Relaxed surfaces of MgZn2CdO4 (Pm)

Miller indices refer to the conventional cell with roughly a = 5.8 Å, b = 3.3 Å, c = 5.3 Å, beta = 90.0°. A slab's termination, or an adsorbate's site, needn't be the most stable one. Unless it was free, the lattice is the bulk crystal's, which may come from another functional.

A (100) slab (3 Cd, 3 Mg, 12 O and 6 Zn atoms), relaxed in r2SCAN with the first 8 atoms held:
24
Lattice="3.3131 0 0 0 5.3371 0 0 0 30.0186" pbc="T T F"
Zn 1.657 2.719 12.997
O 1.657 4.708 12.996
O 0 2.017 13.818
Mg 0 0.04 13.895
Cd 0 2.723 15.868
O 0 4.934 15.854
Zn 1.657 0.032 16.901
O 1.657 1.984 17.023
Zn 1.657 2.776 7.449
O 1.657 4.609 7.449
O 0 1.927 7.916
Mg 0 5.309 8.113
Cd 0 2.724 10.048
O 0 4.919 10.108
Zn 1.657 0.017 11.107
O 1.657 1.984 11.189
Zn 1.657 2.697 18.85
O 1.657 4.699 18.767
Mg 0 0.041 19.601
O 0 2.021 19.693
O 0 4.87 21.542
Cd 0 2.701 21.863
Zn 1.657 0.21 22.281
O 1.657 1.921 22.941

A (110) slab (4 Cd, 4 Mg, 16 O and 8 Zn atoms), relaxed in r2SCAN with the first 16 atoms held:
32
Lattice="5.3371 0 0 0.0229 6.6848 0 0 0 24.0446" pbc="T T F"
Mg 0.017 3.347 10.105
O 1.994 3.281 10.068
Zn 5.323 0.095 10.157
O 1.938 0.2 10.217
Zn 2.696 1.747 11.099
O 4.685 1.746 11.099
O 4.911 5.049 11.076
Cd 2.7 5.061 11.083
O 1.994 1.639 12.945
Mg 0.017 1.705 12.983
Zn 5.346 5.138 13.034
O 1.961 5.243 13.094
Zn 2.696 0.105 13.977
O 4.685 0.104 13.976
Cd 2.7 3.419 13.961
O 4.911 3.407 13.954
O 1.947 1.884 7.133
O 1.972 4.946 7.299
Mg 0.112 5.02 7.502
Zn 0.166 1.773 7.615
Cd 2.626 0.104 8.082
Zn 2.651 3.372 8.131
O 4.847 0.055 8.194
O 4.665 3.397 8.237
O 1.986 0.04 15.846
Mg 0.021 0.069 15.877
Zn 5.329 3.457 15.981
O 1.961 3.535 16.076
Zn 2.867 5.141 16.466
O 4.899 1.743 16.74
O 4.692 5.132 16.669
Cd 2.816 1.755 16.858

A (010) slab (4 Cd, 4 Mg, 16 O and 8 Zn atoms), relaxed in r2SCAN with the first 16 atoms held:
32
Lattice="5.3371 0 0 0.0229 5.806 0 0 0 25.9759" pbc="T T F"
Cd 2.677 1.912 10.503
O 4.888 1.898 10.503
O 1.994 5.668 10.503
Mg 5.354 5.744 10.503
Zn 5.323 2.945 12.16
O 1.938 3.066 12.16
Zn 2.696 4.847 12.16
O 4.685 4.846 12.16
Cd 2.677 1.912 13.816
O 4.888 1.898 13.816
O 1.994 5.668 13.816
Mg 5.354 5.744 13.816
Zn 5.323 2.945 15.473
O 1.938 3.066 15.473
Zn 2.696 4.847 15.473
O 4.685 4.846 15.473
Cd 2.726 1.833 7.174
O 1.988 5.67 7.191
O 4.842 1.883 7.259
Mg 0.099 0.081 7.429
Zn 5.325 2.938 8.823
O 1.956 3.039 8.77
Zn 2.685 4.842 8.807
O 4.681 4.833 8.868
Mg 5.295 0.007 17.106
O 4.838 1.932 17.117
O 1.946 5.676 17.121
Cd 2.627 1.918 17.258
Zn 0.103 3.178 18.514
Zn 2.743 4.596 18.534
O 4.58 4.831 18.601
O 1.894 2.995 18.987

A (310) slab (7 Cd, 7 Mg, 28 O and 14 Zn atoms), relaxed in r2SCAN with the first 24 atoms held:
56
Lattice="5.3371 0 0 0.0229 11.5109 0 0 0 24.6668" pbc="T T F"
O 2.017 8.648 10.532
Cd 2.7 1.032 10.631
O 4.911 1.025 10.619
Mg 0.04 8.687 10.598
Zn 0.009 2.984 10.688
Zn 2.719 6.804 10.659
O 4.708 6.803 10.658
O 1.961 3.045 10.792
O 2.017 5.787 12.203
Zn 2.719 3.943 12.33
O 4.708 3.942 12.329
Mg 0.04 5.826 12.269
Cd 2.723 9.682 12.302
O 4.934 9.675 12.29
Zn 0.009 0.123 12.359
O 1.961 0.184 12.463
O 2.017 2.927 13.874
Mg 0.04 2.965 13.94
Zn 2.719 1.082 14.001
O 4.708 1.081 14
Cd 2.723 6.821 13.973
O 4.934 6.814 13.961
Zn 0.032 8.773 14.03
O 1.984 8.834 14.135
O 1.953 2.8 7.199
O 1.958 8.915 7.244
Cd 2.795 6.988 7.298
O 4.89 6.778 7.361
Zn 2.763 1.146 7.549
O 4.617 1.06 7.503
Mg 0.091 2.758 7.507
Zn 0.174 8.541 7.637
Mg 5.332 0.001 8.938
Cd 2.665 3.927 8.903
Zn 2.692 9.641 8.895
O 1.984 11.472 8.861
O 4.887 3.923 8.979
Zn 0.022 5.846 9.023
O 1.991 5.968 9.032
O 4.681 9.64 9.01
Mg 0.024 0.082 15.584
O 2.001 0.111 15.577
O 4.896 3.929 15.62
O 4.702 9.743 15.626
Zn 0.014 5.869 15.722
Zn 2.712 9.791 15.701
Cd 2.68 3.912 15.79
O 1.975 5.957 15.849
Mg 0.143 8.65 17.038
Zn 0.164 2.768 17.064
Zn 2.817 7.192 17.053
O 4.844 1.016 17.213
O 4.657 6.951 17.157
O 2.009 8.874 17.281
Cd 2.743 1.091 17.387
O 1.931 3.019 17.614
